Relaxed surfaces of MnFe2O4 (R-3)

Miller indices refer to the conventional cell with roughly a = 14.6 Å, c = 9.7 Å. A slab's termination, or an adsorbate's site, needn't be the most stable one. Unless it was free, the lattice is the bulk crystal's, which may come from another functional.

A (11-20) slab (24 Fe, 12 Mn and 48 O atoms), relaxed in r2SCAN+U with the first 40 atoms held:
84
Lattice="8.9992 0 0 3.5384 9.1108 0 0 0 28.5778" pbc="T T F"
Fe 10.823 5.406 11.349
Mn 9.585 2.38 11.364
O 7.704 8.374 11.797
O 8.079 1.103 11.88
O 5.35 2.298 11.941
O 9.419 4.323 11.9
O 6.643 5.291 11.864
O 10.692 7.211 11.888
O 4.646 7.936 11.996
O 3.405 4.676 12.078
O 2.34 1.708 12.194
Fe 3.729 2.922 12.596
Mn 4.872 5.985 12.553
Fe 6.104 9 12.559
Fe 6.768 1.752 13.048
Fe 7.981 4.766 13.041
Mn 9.149 7.819 13.1
O 7.462 3.214 13.983
O 8.548 6.174 14.111
O 6.217 0.335 14.173
O 6.32 8.776 14.405
O 3.989 2.937 14.467
O 5.075 5.897 14.595
Mn 3.388 1.292 15.478
Fe 4.557 4.345 15.537
Fe 5.77 7.359 15.53
Fe 6.433 0.111 16.019
Mn 7.665 3.126 16.025
Fe 8.809 6.188 15.981
O 10.197 7.403 16.384
O 9.132 4.435 16.5
O 7.892 1.175 16.582
O 7.187 6.813 16.637
O 1.846 1.9 16.69
O 5.894 3.82 16.713
O 3.119 4.788 16.677
O 4.458 8.008 16.698
O 4.833 0.737 16.781
Fe 1.714 3.705 17.229
Mn 2.953 6.731 17.214
O 10.37 7.367 7.434
O 7.866 1.324 7.483
O 9.276 4.228 7.476
Mn 9.844 5.81 8.12
Fe 8.609 2.746 8.292
Fe 10.943 8.872 8.264
Fe 2.715 1.546 9.047
O 4.112 2.705 9.072
Fe 3.837 4.566 9.104
O 6.585 8.868 9.168
O 5.379 5.669 9.255
Mn 5.071 7.592 9.343
O 1.058 2.115 9.423
O 2.144 5.307 9.501
O 8.348 6.363 9.47
O 3.298 8.364 9.502
O 6.039 0.149 9.585
O 7.408 3.367 9.635
Mn 5.889 2.093 9.977
Fe 7.022 5.154 10.01
Fe 8.181 8.156 9.993
Fe 11.937 8.459 11.325
Fe 0.6 0.652 17.253
Fe 4.355 0.953 18.585
Fe 5.514 3.955 18.568
Mn 6.647 7.016 18.601
O 5.128 5.742 18.942
O 6.499 8.96 18.993
O 9.239 0.746 19.075
O 4.188 2.746 19.107
O 10.393 3.803 19.077
Mn 7.466 1.518 19.234
O 11.477 6.992 19.155
O 7.158 3.441 19.322
O 5.952 0.242 19.41
Fe 8.699 4.544 19.474
O 8.424 6.406 19.506
Fe 9.822 7.564 19.53
Fe 1.594 0.237 20.313
Fe 3.927 6.363 20.286
Mn 2.692 3.299 20.457
O 2.167 1.742 21.144
O 3.263 4.879 21.103
O 4.67 7.785 21.094

A (14-50) slab (48 Fe, 24 Mn and 96 O atoms, net moment 2 μB), relaxed in r2SCAN+U with the first 69 atoms held:
168
Lattice="9.7738 0 0 -3.2579 22.1946 0 0 0 25.2413" pbc="T T F"
Mn -2.431 17.2 10.588
Mn 0.827 5.086 10.746
O 3.953 6.968 10.729
O 7.44 7.018 10.659
Fe 4.083 5.102 10.801
Fe 7.332 5.136 10.779
Fe 5.7 1.205 10.883
Fe 8.948 1.239 10.862
Mn 2.431 1.256 10.917
O 5.821 21.568 10.933
O 2.334 21.518 11.003
Fe -0.825 11.297 11.116
Mn 2.431 11.336 11.074
Fe 5.7 11.332 11.135
Fe -2.433 20.463 11.146
O -0.819 21.403 11.086
Fe 0.816 20.464 11.186
Mn 4.085 20.519 11.159
O 2.439 16.821 11.391
O 5.592 16.835 11.532
O 7.335 1.762 11.646
O -0.695 16.871 11.61
O 4.182 1.891 11.704
O 0.695 1.976 11.712
O -0.821 9.499 11.664
O 2.437 9.447 11.799
O 5.695 9.589 11.776
O 4.079 4.679 12.632
O 7.337 4.821 12.61
O 0.821 4.769 12.744
O -0.695 12.292 12.696
O 5.592 12.377 12.704
O 2.439 12.506 12.762
O -2.563 19.592 12.798
O 0.924 19.627 12.876
O 4.077 19.641 13.017
Mn 2.431 15.944 13.249
Fe 5.7 15.999 13.222
Fe 4.074 2.936 13.273
Mn 7.343 2.932 13.334
Fe 0.825 2.971 13.293
O 7.335 15.059 13.322
Fe -0.825 16 13.262
O 4.182 14.944 13.405
Fe 0.825 13.029 13.546
Mn 7.343 13.012 13.492
Fe 4.074 13.063 13.525
O 0.695 14.895 13.475
Fe 2.442 9.132 13.629
Fe 5.691 9.166 13.608
O 2.334 7.25 13.749
O 5.821 7.3 13.679
Mn -0.827 9.182 13.662
O -0.819 7.135 13.832
Mn -0.827 19.263 13.82
Fe 0.816 6.196 13.932
Fe 7.341 6.195 13.892
Mn 4.085 6.251 13.905
Fe 5.691 19.223 13.861
Fe 2.442 19.259 13.881
O 2.439 2.553 14.137
O 5.592 2.567 14.278
O 9.079 2.603 14.356
O 4.077 9.688 14.392
O 5.695 17.426 14.41
O 0.924 9.818 14.45
O 7.211 9.903 14.458
O -0.821 17.374 14.544
O 2.437 17.516 14.522
O 7.872 11.276 7.21
Mn 7.357 13.048 7.431
O -1.003 17.937 7.441
O 5.644 18.557 7.417
O 4.046 3.486 7.662
O 7.361 3.568 7.656
O 0.817 3.657 7.721
O -0.784 14.223 7.663
O 2.461 17.877 7.684
O 2.766 11.353 7.801
O 5.407 13.486 7.846
O 3.875 20.918 7.837
O -2.396 20.985 7.794
O 0.692 21.031 7.77
Mn 0.694 18.945 7.92
Fe -0.971 16.079 8.003
Fe -2.492 19.039 7.981
Fe 4.006 19.033 8.031
Fe 2.31 21.997 8.095
Mn 5.594 21.84 8.237
Fe -0.865 21.918 8.184
Mn 5.719 3.327 8.311
Mn 2.417 16.109 8.32
Fe 2.418 3.282 8.443
Fe 8.971 3.304 8.447
Mn 1.036 10.273 8.414
Fe 3.736 12.8 8.429
O 2.383 14.193 8.447
Fe 4.034 9.978 8.512
Fe 5.635 15.228 8.527
Fe 7.454 10.208 8.579
Fe 0.622 13.37 8.699
O 5.781 9.359 8.832
O 2.377 1.363 8.923
O 2.445 8.95 8.95
O -0.723 9.26 8.913
O 5.694 1.462 9.02
O 8.973 1.457 9.017
O 7.269 15.99 9.013
O 4.145 16.234 8.996
O 0.65 16.268 9.021
O 0.646 11.825 9.936
O 4.083 18.96 9.931
O -2.43 19.086 9.872
O 5.7 4.533 9.996
O 0.77 19.044 9.996
O 2.56 4.248 10.088
O 8.85 4.334 10.085
O 4.178 11.834 10.092
O 7.326 11.525 10.176
Mn 5.682 8.033 10.439
Fe -0.811 8.095 10.423
Fe 2.395 8.027 10.54
Fe 0.822 17.299 10.62
Fe 4.081 17.265 10.607
O 0.771 7.117 10.658
O 2.456 20.349 15.325
O 7.233 4.96 15.388
O 0.807 12.777 15.38
O 4.052 12.836 15.39
O 4.041 4.688 15.514
O 0.884 4.89 15.491
O 7.429 12.938 15.487
O 5.605 20.041 15.542
O -0.52 20.695 15.682
Fe 2.426 3.719 15.8
Fe 5.669 3.771 15.803
O 0.729 0.135 15.908
Fe 9.084 1.308 15.932
Mn 8.933 4.182 15.925
Fe 0.802 10.945 16.014
Fe 7.364 11.012 16.009
Mn 4.052 10.982 16.097
Mn 2.562 0.509 16.172
Mn 0.897 14.57 16.197
Fe 7.402 14.594 16.219
Fe -2.367 20.33 16.168
Fe 4.156 14.516 16.321
O 7.625 0.209 16.362
Fe -0.729 17.484 16.423
Fe 2.506 17.464 16.42
Mn 5.761 17.566 16.483
O 5.813 15.421 16.591
O -0.827 15.533 16.641
O 2.557 15.57 16.627
Mn 4.092 20.423 16.633
Fe 1.203 20.409 16.669
O 4.256 0.205 16.776
O 2.437 2.213 16.776
O -0.819 10.672 16.768
O 2.428 10.732 16.786
O 5.717 10.86 16.764
O -2.241 18.442 16.876
O 0.875 18.377 16.887
O 9.261 2.837 17.014
O 3.974 18.482 16.979
O 6.008 2.59 17.127
Fe 5.984 0.778 17.165
O 2.76 20.98 17.807

A (01-12) slab (36 Fe, 18 Mn and 72 O atoms), relaxed in r2SCAN+U:
126
Lattice="8.9992 0 0 0 14.5298 0 0 0 28.4107" pbc="T T F"
O 8.396 8.751 7.748
O 5.486 9.65 7.717
O 0.699 11.713 7.858
Fe 6.697 8.079 8.119
O 2.638 10.14 8.225
Fe 0.659 9.882 8.278
Fe 5.896 11.38 8.354
O 1.985 14.007 8.414
Fe 2.503 12.116 8.468
O 4.786 7.381 8.744
O 4.346 12.403 8.692
Mn 8.904 13.259 8.74
Mn 4.04 9.066 8.756
O 5.926 4.564 8.976
Fe 2.811 0.872 9.272
O 3.875 2.578 9.292
Fe 7.943 4.771 9.37
O 7.294 12.129 9.373
O 7.58 2.757 9.535
O 7.316 6.643 9.533
O 1.438 2.165 9.611
Mn 5.705 2.921 9.73
Mn 2.453 3.725 9.923
Fe 5.289 6.087 9.96
O 0.821 4.752 10.234
O 0.634 9.536 10.178
Fe 8.822 1.667 10.4
Mn 8.176 8.185 10.55
O 0.037 14.327 10.454
O 3.702 4.911 10.747
O 3.683 9.338 10.696
O 2.213 12.052 10.673
Mn 4.24 12.746 10.68
O 3.661 0.161 10.785
O 6.774 9.606 11.132
Fe 7.209 11.426 11.11
Fe 2.041 10.145 11.165
O 5.824 2.275 11.589
O 5.428 7.003 11.648
Fe 0.957 13.203 11.629
Fe 5.177 8.842 11.771
Fe 0.356 5.475 11.944
O 5.681 12.236 11.937
Fe 4.344 1.239 12.154
O 8.775 2.077 12.2
O 8.662 11.958 12.169
O 8.992 7.287 12.261
O 3.04 2.546 12.472
O 7.694 4.697 12.485
Fe 3.427 4.414 12.569
Fe 7.195 2.92 12.733
O 1.772 9.714 12.992
O 1.781 5.098 13.115
Mn 6.314 6.028 13.139
O 1.553 14.085 13.191
Mn 1.407 1.612 13.256
O 4.952 0.207 13.571
Fe 0.48 8.514 13.63
O 4.981 9.282 13.58
Fe 5.296 12.862 13.636
O 4.823 4.719 13.757
O 8.054 9.604 14.214
Mn 8.434 11.6 14.154
O 3.648 12.182 14.168
Mn 3.277 10.187 14.274
O 7.003 2.504 14.562
O 6.792 7.062 14.794
Fe 6.405 8.926 14.754
O 6.71 12.495 14.819
Fe 2.217 13.261 14.755
Mn 1.443 5.657 15.026
O 1.09 2.233 15.147
Mn 5.527 1.207 15.226
O 1.158 7.691 15.188
O 0.945 12.065 15.437
Fe 4.594 4.318 15.582
Fe 8.439 2.904 15.665
O 4.124 2.536 15.827
O 8.766 4.765 15.779
O 3.028 5.175 16.144
O 2.727 14.492 16.104
Fe 7.438 6.02 16.181
O 3.012 9.812 16.244
Fe 2.456 1.794 16.368
O 6.004 9.521 16.46
Fe 6.502 12.884 16.642
O 5.975 4.946 16.723
O 6.278 0.207 16.786
Fe 1.737 8.542 16.778
O 4.873 12.154 17.228
Fe 4.475 10.33 17.292
Fe 0.67 11.61 17.271
O 8.236 2.323 17.472
O 8.072 7.075 17.585
Mn 7.46 9.019 17.708
O 0.491 9.694 17.739
O 7.985 12.337 17.69
Mn 3.476 13.575 17.809
O 2.691 7.419 17.937
Fe 2.978 5.548 17.958
O 2.005 2.504 18.079
Fe 6.874 1.187 18.307
O 2.007 12.268 18.339
Mn 0.401 3.504 18.399
Mn 6.071 4.261 18.563
O 4.214 4.411 18.786
O 1.355 5.072 18.752
Fe 3.861 2.329 18.984
O 7.909 4.585 18.999
O 4.362 9.68 19.041
O 4.141 0.422 19.119
Fe 8.925 6.32 19.074
O 5.864 2.538 19.164
O 7.488 0.037 19.536
Mn 2.768 8.504 19.646
O 7.287 9.364 19.691
Mn 7.728 12.803 19.657
O 0.673 7.715 19.974
Fe 0.133 9.598 19.961
Fe 5.79 10.481 19.987
Fe 1.927 11.834 20.24
O 8.958 11.56 20.252
Fe 4.623 13.581 20.379
O 6.101 12.306 20.468
O 1.926 9.984 20.575
O 3.086 12.857 21.09

A (10-10) slab (36 Fe, 18 Mn and 72 O atoms), relaxed in r2SCAN+U:
126
Lattice="9.7738 0 0 0 14.5298 0 0 0 26.9513" pbc="T T F"
O 6.97 12.253 7.303
O 3.711 12.397 7.385
O 9.508 12.932 7.715
Mn 7.723 13.713 7.993
Mn 0.629 11.167 8.24
Fe 3.971 10.905 8.366
Fe 7.184 10.853 8.426
O 5.538 9.922 8.545
O 8.802 9.923 8.454
O 8.879 0.662 8.629
O 2.313 10.036 8.645
Fe 4.091 13.708 8.578
O 5.898 14.401 8.557
O 2.435 0.176 8.742
O 2.528 4.41 8.906
O 8.82 4.387 8.865
O 5.663 5.242 8.851
Fe 0.67 14.074 8.917
Mn 2.5 2.382 9.131
Fe 8.833 2.497 9.295
Mn 0.771 5.335 9.421
Fe 7.33 5.463 9.504
Fe 3.995 5.417 9.557
O 7.47 7.425 9.631
O 0.763 7.497 9.63
Fe 5.862 1.42 9.677
O 3.779 7.355 9.755
Mn 5.626 8.262 9.841
Fe 8.955 8.515 9.754
Fe 2.312 8.525 9.856
O 4.162 12.163 10.016
O 0.696 12.41 10.136
O 4.19 2.071 10.166
O 0.72 2.295 10.194
O 7.316 11.856 10.19
O 7.357 2.314 10.35
Fe 5.666 11.531 11.072
Fe 8.989 11.575 11.086
Mn 2.424 11.663 11.051
O 9.066 9.702 11.243
O 7.348 5.13 11.336
O 4.111 4.804 11.364
O 0.776 4.946 11.437
O 2.386 9.651 11.409
O 5.644 9.702 11.4
Fe 4.078 3.004 11.803
Fe 0.844 3.114 11.876
Mn 7.298 3.261 12.137
O 2.439 2.522 12.612
O 5.56 2.437 12.767
Mn 4.06 6.129 12.848
O 9.049 12.177 12.85
O 5.568 12.281 12.791
O 9.108 2.62 12.947
Fe 0.8 6.132 12.85
Fe 7.334 6.158 12.865
O 2.329 7.193 12.934
O 8.946 7.087 13.04
O 5.784 7.233 12.954
O 2.444 12.368 12.966
Fe 2.424 9.048 13.169
Fe 5.679 9.071 13.17
Mn 8.975 9.117 13.196
Mn 7.303 12.717 13.799
Fe 0.825 12.763 13.826
Fe 4.08 12.785 13.827
O 0.719 0.072 14.042
O 7.332 0.217 13.957
O 4.06 9.466 14.03
O 4.175 0.11 14.063
Fe 8.943 1.147 14.133
Mn 2.444 1.174 14.149
Fe 5.704 1.172 14.148
O 7.168 4.685 14.051
O 7.228 9.657 14.145
O 0.944 4.867 14.231
O 0.936 9.553 14.205
O 4.065 4.782 14.386
Mn 8.978 4.043 14.861
Fe 5.66 4.19 15.122
Fe 2.425 4.298 15.194
O 5.728 2.358 15.561
O 2.392 2.498 15.633
O 0.859 12.132 15.595
O 4.118 12.182 15.587
O 8.93 2.175 15.662
O 7.211 12.132 15.752
Mn 4.079 10.169 15.945
Fe 0.838 10.303 15.924
Fe 7.289 10.259 15.909
O 8.92 4.992 16.647
O 5.783 5.009 16.805
O 2.312 5.231 16.832
O 8.961 9.979 16.804
O 5.808 9.423 16.858
O 2.341 9.67 16.98
Fe 4.192 13.307 17.14
Fe 7.322 13.319 17.24
Mn 0.878 13.571 17.155
O 2.725 14.478 17.242
Fe 0.642 5.884 17.321
Fe 2.509 1.886 17.44
O 5.74 14.336 17.366
O 8.808 14.409 17.364
Fe 8.948 1.841 17.494
Mn 5.733 1.969 17.577
Fe 7.443 4.807 17.702
Mn 4.003 4.92 17.867
O 0.841 2.06 18.147
O 3.975 2.892 18.092
O 7.458 2.917 18.132
Fe 5.832 7.759 18.079
O 4.067 7.128 18.254
O 7.397 6.642 18.369
O 0.604 7.433 18.44
Fe 2.41 8.126 18.419
O 4.19 11.796 18.351
O 0.965 11.911 18.45
O 7.475 11.912 18.541
Fe 2.532 10.928 18.63
Fe 9.093 10.982 18.569
Mn 5.875 10.667 18.754
Mn 8.553 8.121 19.003
O 6.768 8.901 19.28
O 2.789 9.436 19.613
O 9.305 9.581 19.692
